Relaxed structures from a DFT study of Si on Ta's site at the top of the slip by 1/2[1-11] on (110) in Ta (Im-3m)

They can include metastable forms and reference structures, such as a clean host or a free molecule. Learned potentials proposed many of the starting structures, and made any amorphous part.

A guest at one site (SiTa107), relaxed in r2SCAN with the slip held:
108
Lattice="7.6326 -5.3971 0 1.9081 10.7941 0 -1.4311 0 21.1746" pbc="T T T"
Ta 5.723 -4.046 1.095
Ta 1.908 -1.35 1.095
Ta 4.77 -1.352 1.104
Ta 7.631 -1.351 1.103
Ta 3.817 1.346 1.097
Ta 6.679 1.347 1.1
Ta 0.956 1.352 1.086
Ta 5.722 4.048 1.096
Ta 8.584 4.046 1.086
Ta 2.863 4.051 1.099
Ta 1.911 6.748 1.104
Ta 4.77 6.748 1.105
Ta 3.818 -2.7 3.434
Ta 0.001 0.001 3.412
Ta 2.856 0.005 3.443
Ta 1.918 2.721 3.421
Ta 4.77 2.698 3.44
Ta 7.621 2.678 3.422
Ta 6.687 5.391 3.437
Ta 6.688 -2.704 3.455
Ta 5.724 -0.01 3.458
Ta 0.952 5.397 3.455
Ta 3.814 5.406 3.458
Ta 2.855 8.102 3.453
Ta 0.982 1.367 5.718
Ta 8.563 4.032 5.713
Ta 5.745 -4.056 5.754
Ta 4.77 -1.361 5.777
Ta 7.637 -1.355 5.79
Ta 1.887 -1.339 5.756
Ta 6.678 1.337 5.782
Ta 3.829 1.353 5.764
Ta 5.713 4.044 5.76
Ta 2.86 4.059 5.78
Ta 1.904 6.75 5.787
Ta 4.769 6.758 5.778
Si 0.004 -0.01 7.894
Ta 6.726 -2.838 8.136
Ta 3.817 -2.702 8.12
Ta 5.722 -0.07 8.14
Ta 2.839 -0.009 8.064
Ta 1.919 2.691 8.123
Ta 4.768 2.703 8.104
Ta 7.622 2.715 8.118
Ta 6.704 5.404 8.055
Ta 3.814 5.473 8.136
Ta 2.818 8.226 8.134
Ta 0.95 5.402 8.151
Ta 1.37 0.031 10.443
Ta 8.16 5.377 10.443
Ta 5.266 -2.691 10.569
Ta 4.238 0.003 10.574
Ta 7.125 0.019 10.613
Ta 3.346 2.702 10.6
Ta 6.198 2.687 10.595
Ta 0.49 2.79 10.617
Ta 2.419 5.369 10.61
Ta 5.303 5.395 10.567
Ta 1.42 8.001 10.61
Ta 4.276 8.099 10.569
Ta 3.335 -1.358 12.922
Ta 6.194 -1.355 12.939
Ta -0.488 1.337 12.884
Ta 2.372 1.334 12.912
Ta 5.233 1.35 12.931
Ta 1.434 4.046 12.944
Ta 4.305 4.052 12.928
Ta 7.166 4.06 12.905
Ta 0.473 6.751 12.942
Ta 3.345 6.754 12.937
Ta 6.208 6.753 12.918
Ta 2.4 9.452 12.884
Ta 5.251 -2.707 15.245
Ta 1.429 -0.003 15.235
Ta 4.292 -0.007 15.241
Ta 0.481 2.686 15.238
Ta 3.344 2.693 15.246
Ta 6.197 2.705 15.243
Ta 5.25 5.405 15.236
Ta 8.114 5.4 15.228
Ta 1.428 8.107 15.237
Ta 4.288 8.103 15.244
Ta 7.153 -0.004 15.255
Ta 2.385 5.399 15.254
Ta 6.204 -1.351 17.595
Ta 3.342 -1.349 17.59
Ta -0.471 1.349 17.582
Ta 5.249 1.35 17.594
Ta 2.391 1.351 17.587
Ta 1.428 4.046 17.592
Ta 7.152 4.048 17.583
Ta 4.29 4.05 17.591
Ta 0.474 6.746 17.592
Ta 3.335 6.749 17.594
Ta 6.202 6.746 17.586
Ta 2.384 9.443 17.582
Ta 5.25 -2.701 19.93
Ta 1.431 0.002 19.924
Ta 4.293 -0.004 19.937
Ta 7.156 0 19.933
Ta 0.479 2.698 19.928
Ta 3.34 2.698 19.932
Ta 6.2 2.698 19.926
Ta 2.385 5.4 19.937
Ta 5.248 5.397 19.927
Ta 8.108 5.397 19.921
Ta 1.429 8.098 19.928
Ta 4.293 8.097 19.935

A guest at one site (SiTa107), relaxed in r2SCAN with the slip held:
108
Lattice="7.6326 -5.3971 0 1.9081 10.7941 0 -1.4311 0 21.1746" pbc="T T T"
Ta 5.732 -4.049 1.108
Ta 4.768 -1.35 1.07
Ta 7.636 -1.354 1.106
Ta 1.904 -1.344 1.108
Ta 0.954 1.349 1.102
Ta 6.678 1.346 1.102
Ta 3.808 1.35 1.105
Ta 5.725 4.05 1.102
Ta 8.583 4.04 1.091
Ta 2.868 4.055 1.092
Ta 1.909 6.745 1.1
Ta 4.773 6.75 1.105
Ta 3.823 -2.695 3.444
Ta 6.69 -2.705 3.441
Ta 0.003 -0.002 3.431
Ta 2.856 0.005 3.438
Ta 5.717 -0.005 3.442
Ta 1.908 2.7 3.428
Ta 4.77 2.695 3.439
Ta 7.636 2.705 3.447
Ta 0.945 5.397 3.441
Ta 3.81 5.392 3.447
Ta 6.678 5.402 3.442
Ta 2.869 8.096 3.443
Si 0.953 1.36 5.713
Ta 5.725 4.046 5.75
Ta 5.74 -4.044 5.753
Ta 4.771 -1.35 5.755
Ta 7.625 -1.369 5.753
Ta 1.913 -1.326 5.752
Ta 3.801 1.342 5.75
Ta 6.675 1.343 5.751
Ta 2.85 4.03 5.757
Ta 8.597 4.06 5.756
Ta 1.91 6.746 5.753
Ta 4.775 6.751 5.753
Ta 3.819 -2.689 8.088
Ta 6.679 -2.699 8.101
Ta 0.005 -0.005 8.073
Ta 2.863 -0.002 8.101
Ta 5.726 -0.011 8.086
Ta 1.903 2.705 8.078
Ta 4.769 2.684 8.089
Ta 7.641 2.715 8.084
Ta 0.945 5.393 8.093
Ta 3.807 5.381 8.085
Ta 6.673 5.407 8.089
Ta 2.874 8.106 8.092
Ta 5.25 -2.698 10.583
Ta 1.419 -0.012 10.559
Ta 4.293 0.004 10.579
Ta 7.153 0.006 10.578
Ta 0.488 2.707 10.562
Ta 3.343 2.702 10.579
Ta 6.206 2.704 10.57
Ta 2.382 5.391 10.575
Ta 5.243 5.392 10.573
Ta 8.102 5.395 10.576
Ta 1.436 8.098 10.573
Ta 4.297 8.09 10.578
Ta 3.339 -1.349 12.927
Ta 6.203 -1.348 12.928
Ta 2.38 1.344 12.926
Ta -0.474 1.354 12.925
Ta 5.242 1.351 12.921
Ta 1.433 4.043 12.925
Ta 4.292 4.05 12.928
Ta 7.155 4.045 12.926
Ta 0.478 6.745 12.922
Ta 3.339 6.747 12.924
Ta 6.208 6.747 12.922
Ta 2.383 9.448 12.925
Ta 5.248 -2.697 15.245
Ta 1.428 -0.001 15.244
Ta 4.293 0 15.245
Ta 7.159 0.001 15.245
Ta 0.478 2.698 15.248
Ta 3.343 2.699 15.246
Ta 2.387 5.397 15.249
Ta 5.245 5.397 15.248
Ta 8.107 5.398 15.245
Ta 1.429 8.093 15.247
Ta 4.292 8.097 15.245
Ta 6.202 2.697 15.25
Ta 6.208 -1.351 17.592
Ta 3.338 -1.348 17.593
Ta -0.481 1.348 17.595
Ta 5.249 1.347 17.595
Ta 2.383 1.351 17.591
Ta 1.438 4.049 17.592
Ta 4.294 4.049 17.592
Ta 7.152 4.045 17.589
Ta 0.478 6.745 17.589
Ta 3.339 6.75 17.593
Ta 6.201 6.746 17.59
Ta 2.379 9.446 17.594
Ta 5.246 -2.697 19.936
Ta 1.431 -0.001 19.935
Ta 4.294 0.001 19.928
Ta 7.153 -0.005 19.936
Ta 0.48 2.697 19.933
Ta 3.342 2.695 19.936
Ta 6.204 2.698 19.934
Ta 2.386 5.396 19.936
Ta 5.247 5.402 19.936
Ta 8.106 5.397 19.932
Ta 1.432 8.099 19.938
Ta 4.29 8.097 19.93

A guest at one site (SiTa107), relaxed in r2SCAN with the slip held:
108
Lattice="7.6326 -5.3971 0 1.9081 10.7941 0 -1.4311 0 21.1746" pbc="T T T"
Ta 5.733 -4.051 1.098
Ta 4.762 -1.355 1.099
Ta 1.901 -1.347 1.098
Ta 7.626 -1.35 1.101
Ta 0.951 1.347 1.109
Ta 3.813 1.345 1.1
Ta 6.68 1.352 1.1
Ta 2.86 4.045 1.1
Ta 5.728 4.054 1.102
Ta 8.591 4.051 1.106
Ta 1.914 6.745 1.1
Ta 4.777 6.752 1.101
Ta 3.816 -2.698 3.426
Ta 6.68 -2.713 3.43
Si 0 -0.007 3.417
Ta 2.837 0 3.429
Ta 5.715 -0.005 3.43
Ta 1.908 2.7 3.432
Ta 4.772 2.698 3.432
Ta 7.634 2.701 3.432
Ta 0.954 5.397 3.433
Ta 3.826 5.403 3.429
Ta 6.701 5.4 3.43
Ta 2.861 8.11 3.429
Ta 5.726 -4.049 5.743
Ta 4.772 -1.354 5.734
Ta 7.632 -1.354 5.741
Ta 1.904 -1.347 5.745
Ta 0.949 1.335 5.73
Ta 3.816 1.342 5.741
Ta 6.684 1.354 5.741
Ta 2.859 4.043 5.741
Ta 5.725 4.053 5.742
Ta 8.588 4.063 5.735
Ta 1.911 6.752 5.743
Ta 4.771 6.751 5.735
Ta 3.817 -2.701 8.107
Ta 6.687 -2.7 8.086
Ta 0.002 0.004 8.086
Ta 2.859 -0.01 8.083
Ta 5.725 -0.004 8.085
Ta 1.914 2.694 8.094
Ta 4.769 2.696 8.089
Ta 7.625 2.705 8.096
Ta 0.954 5.399 8.087
Ta 3.815 5.399 8.085
Ta 6.683 5.404 8.08
Ta 2.854 8.101 8.089
Ta 5.252 -2.698 10.579
Ta 1.429 -0.003 10.578
Ta 4.293 0.001 10.574
Ta 7.155 -0.002 10.576
Ta 0.479 2.694 10.574
Ta 3.34 2.701 10.577
Ta 6.199 2.697 10.577
Ta 2.386 5.4 10.575
Ta 5.247 5.399 10.572
Ta 8.112 5.397 10.574
Ta 1.429 8.097 10.577
Ta 4.291 8.097 10.579
Ta 3.342 -1.348 12.929
Ta 6.204 -1.349 12.93
Ta -0.476 1.349 12.929
Ta 5.249 1.348 12.929
Ta 2.387 1.35 12.929
Ta 1.432 4.047 12.93
Ta 4.291 4.049 12.928
Ta 7.153 4.049 12.928
Ta 0.475 6.745 12.93
Ta 3.339 6.747 12.928
Ta 6.2 6.747 12.927
Ta 2.385 9.444 12.927
Ta 1.428 0.001 15.248
Ta 7.158 0 15.248
Ta 0.482 2.699 15.25
Ta 3.339 2.698 15.248
Ta 6.199 2.697 15.249
Ta 5.247 5.396 15.248
Ta 4.294 8.096 15.249
Ta 5.252 -2.7 15.251
Ta 4.295 -0.001 15.25
Ta 2.386 5.398 15.251
Ta 8.105 5.397 15.253
Ta 1.427 8.097 15.251
Ta 6.203 -1.352 17.6
Ta 3.343 -1.35 17.591
Ta -0.476 1.349 17.598
Ta 2.384 1.345 17.599
Ta 5.247 1.349 17.598
Ta 1.432 4.047 17.599
Ta 7.151 4.047 17.597
Ta 4.291 4.05 17.598
Ta 3.338 6.749 17.59
Ta 6.202 6.747 17.599
Ta 0.478 6.75 17.599
Ta 2.385 9.445 17.599
Ta 5.253 -2.704 19.944
Ta 1.422 0 19.943
Ta 4.29 -0.003 19.94
Ta 7.154 0.001 19.941
Ta 0.481 2.704 19.934
Ta 3.338 2.699 19.939
Ta 6.197 2.694 19.933
Ta 2.389 5.4 19.942
Ta 5.258 5.395 19.943
Ta 8.109 5.398 19.944
Ta 1.427 8.103 19.944
Ta 4.294 8.093 19.909

A guest at one site (SiTa107), relaxed in r2SCAN with the slip held:
108
Lattice="7.6326 -5.3971 0 1.9081 10.7941 0 -1.4311 0 21.1746" pbc="T T T"
Ta 5.746 -4.043 1.09
Ta 7.633 -1.366 1.09
Ta 1.908 -1.333 1.087
Ta 4.77 -1.349 1.091
Ta 3.794 1.345 1.087
Ta 6.672 1.344 1.089
Si 0.952 1.351 1.101
Ta 2.859 4.047 1.091
Ta 5.725 4.048 1.089
Ta 8.591 4.048 1.089
Ta 1.908 6.745 1.088
Ta 4.777 6.751 1.09
Ta 3.821 -2.694 3.42
Ta 6.683 -2.703 3.426
Ta 0.003 0.001 3.418
Ta 2.856 0.003 3.424
Ta 5.72 -0.004 3.419
Ta 1.906 2.695 3.42
Ta 4.768 2.693 3.42
Ta 7.636 2.703 3.42
Ta 0.947 5.396 3.42
Ta 3.814 5.395 3.42
Ta 6.681 5.402 3.423
Ta 2.869 8.098 3.419
Ta 5.732 -4.051 5.736
Ta 7.635 -1.357 5.735
Ta 1.906 -1.343 5.736
Ta 0.954 1.349 5.733
Ta 6.676 1.347 5.736
Ta 3.81 1.354 5.735
Ta 5.725 4.048 5.739
Ta 8.586 4.043 5.747
Ta 2.864 4.053 5.747
Ta 1.907 6.746 5.736
Ta 4.773 6.748 5.737
Ta 4.769 -1.349 5.764
Ta 3.815 -2.697 8.098
Ta 6.681 -2.702 8.092
Ta 0.003 -0.004 8.091
Ta 2.864 0.004 8.09
Ta 5.722 -0.004 8.098
Ta 1.909 2.704 8.094
Ta 4.771 2.699 8.089
Ta 7.633 2.701 8.091
Ta 0.947 5.396 8.09
Ta 3.815 5.396 8.091
Ta 6.681 5.398 8.089
Ta 2.863 8.095 8.089
Ta 5.247 -2.698 10.58
Ta 1.432 0.001 10.578
Ta 4.292 -0.002 10.582
Ta 7.157 -0.001 10.58
Ta 0.477 2.698 10.58
Ta 3.345 2.697 10.58
Ta 6.202 2.7 10.58
Ta 2.385 5.394 10.58
Ta 5.246 5.399 10.578
Ta 8.109 5.399 10.581
Ta 1.429 8.094 10.581
Ta 4.291 8.097 10.578
Ta 6.206 -1.35 12.934
Ta 3.338 -1.35 12.931
Ta 2.384 1.35 12.933
Ta 5.25 1.348 12.934
Ta -0.478 1.35 12.936
Ta 1.437 4.049 12.931
Ta 4.294 4.048 12.929
Ta 7.153 4.045 12.929
Ta 0.478 6.745 12.929
Ta 3.337 6.748 12.931
Ta 6.2 6.746 12.932
Ta 2.38 9.447 12.932
Ta 4.295 0.001 15.247
Ta 4.291 8.095 15.247
Ta 5.246 -2.697 15.257
Ta 1.43 -0.002 15.256
Ta 7.156 -0.003 15.258
Ta 0.479 2.698 15.256
Ta 3.341 2.698 15.257
Ta 6.204 2.698 15.257
Ta 2.386 5.397 15.258
Ta 5.247 5.399 15.255
Ta 8.106 5.397 15.254
Ta 1.432 8.098 15.257
Ta 6.205 -1.354 17.607
Ta 3.339 -1.35 17.571
Ta -0.477 1.349 17.607
Ta 5.244 1.348 17.603
Ta 2.377 1.351 17.605
Ta 1.433 4.049 17.596
Ta 4.293 4.048 17.602
Ta 7.154 4.045 17.596
Ta 0.477 6.746 17.602
Ta 3.342 6.749 17.604
Ta 6.21 6.744 17.605
Ta 2.382 9.451 17.605
Ta 5.25 -2.7 19.934
Ta 1.432 -0.001 19.932
Ta 4.287 -0.004 19.94
Ta 7.147 -0.001 19.939
Ta 0.47 2.691 19.948
Ta 3.336 2.693 19.938
Ta 6.203 2.705 19.939
Ta 2.381 5.392 19.939
Ta 5.25 5.404 19.939
Ta 8.117 5.405 19.945
Ta 1.438 8.098 19.937
Ta 4.299 8.098 19.941

A guest at one site (SiTa107), relaxed in r2SCAN with the slip held:
108
Lattice="7.6326 -5.3971 0 1.9081 10.7941 0 -1.4311 0 21.1746" pbc="T T T"
Ta 5.731 -4.042 1.08
Ta 7.628 -1.354 1.077
Ta 1.912 -1.341 1.073
Ta 4.768 -1.349 1.084
Ta 3.811 1.341 1.075
Ta 6.676 1.34 1.08
Ta 0.955 1.351 1.084
Ta 2.855 4.046 1.08
Ta 5.72 4.04 1.078
Ta 8.589 4.055 1.08
Ta 4.778 6.749 1.079
Ta 1.913 6.753 1.077
Ta 3.813 -2.693 3.416
Ta 0.007 0 3.416
Ta 2.862 -0.001 3.417
Ta 5.716 0 3.416
Ta 1.912 2.693 3.416
Ta 4.772 2.703 3.426
Ta 7.632 2.698 3.423
Ta 0.952 5.397 3.418
Ta 3.817 5.398 3.419
Ta 6.68 5.398 3.42
Ta 2.861 8.091 3.423
Ta 6.679 -2.698 3.45
Ta 5.722 -4.052 5.749
Ta 4.772 -1.351 5.741
Ta 1.908 -1.346 5.742
Ta 7.635 -1.348 5.749
Ta 3.816 1.348 5.745
Ta 6.679 1.346 5.743
Ta 0.953 1.351 5.741
Ta 2.861 4.044 5.741
Ta 5.723 4.046 5.743
Ta 8.586 4.051 5.742
Ta 1.909 6.75 5.743
Ta 4.772 6.75 5.741
Ta 3.814 -2.698 8.096
Ta 6.679 -2.699 8.096
Ta 0.002 0.002 8.096
Ta 2.865 0.001 8.096
Ta 5.725 0 8.096
Ta 1.909 2.699 8.097
Ta 4.77 2.697 8.099
Ta 7.633 2.697 8.097
Ta 0.956 5.396 8.094
Ta 3.815 5.397 8.098
Ta 6.676 5.396 8.096
Ta 2.86 8.097 8.097
Ta 5.247 -2.698 10.585
Ta 1.428 -0.001 10.584
Ta 4.292 -0.002 10.584
Ta 7.158 0.001 10.584
Ta 0.479 2.698 10.584
Ta 3.342 2.697 10.583
Ta 6.201 2.7 10.583
Ta 2.387 5.397 10.582
Ta 5.246 5.398 10.586
Ta 8.109 5.397 10.584
Ta 1.432 8.097 10.582
Ta 4.292 8.096 10.583
Ta 3.341 -1.351 12.94
Ta 6.204 -1.345 12.931
Ta 2.385 1.346 12.938
Ta 5.248 1.346 12.938
Ta -0.478 1.351 12.939
Ta 1.429 4.044 12.939
Ta 4.293 4.044 12.938
Ta 7.155 4.052 12.938
Ta 0.478 6.749 12.937
Ta 3.34 6.75 12.939
Ta 6.199 6.745 12.932
Ta 2.385 9.446 12.935
Ta 5.247 -2.699 15.23
Ta 1.431 0.001 15.264
Ta 4.287 0 15.264
Ta 7.154 -0.001 15.261
Ta 0.48 2.693 15.264
Ta 3.341 2.703 15.257
Ta 6.202 2.699 15.257
Ta 2.385 5.397 15.261
Ta 5.25 5.397 15.262
Ta 8.118 5.397 15.264
Ta 1.429 8.092 15.254
Ta 4.29 8.101 15.264
Ta 3.338 -1.351 17.597
Ta 6.195 -1.355 17.6
Ta -0.475 1.349 17.596
Ta 2.381 1.341 17.607
Ta 5.245 1.342 17.6
Ta 1.424 4.045 17.601
Ta 4.289 4.041 17.603
Ta 7.159 4.057 17.601
Ta 3.346 6.748 17.6
Ta 0.481 6.754 17.602
Ta 6.206 6.751 17.603
Ta 2.391 9.453 17.605
Ta 5.247 -2.699 19.927
Si 1.431 0 19.927
Ta 4.275 -0.006 19.926
Ta 7.149 -0.006 19.926
Ta 0.477 2.685 19.928
Ta 3.334 2.693 19.927
Ta 6.201 2.699 19.927
Ta 2.385 5.397 19.927
Ta 5.254 5.403 19.929
Ta 8.128 5.403 19.929
Ta 1.436 8.102 19.927
Ta 4.294 8.11 19.927
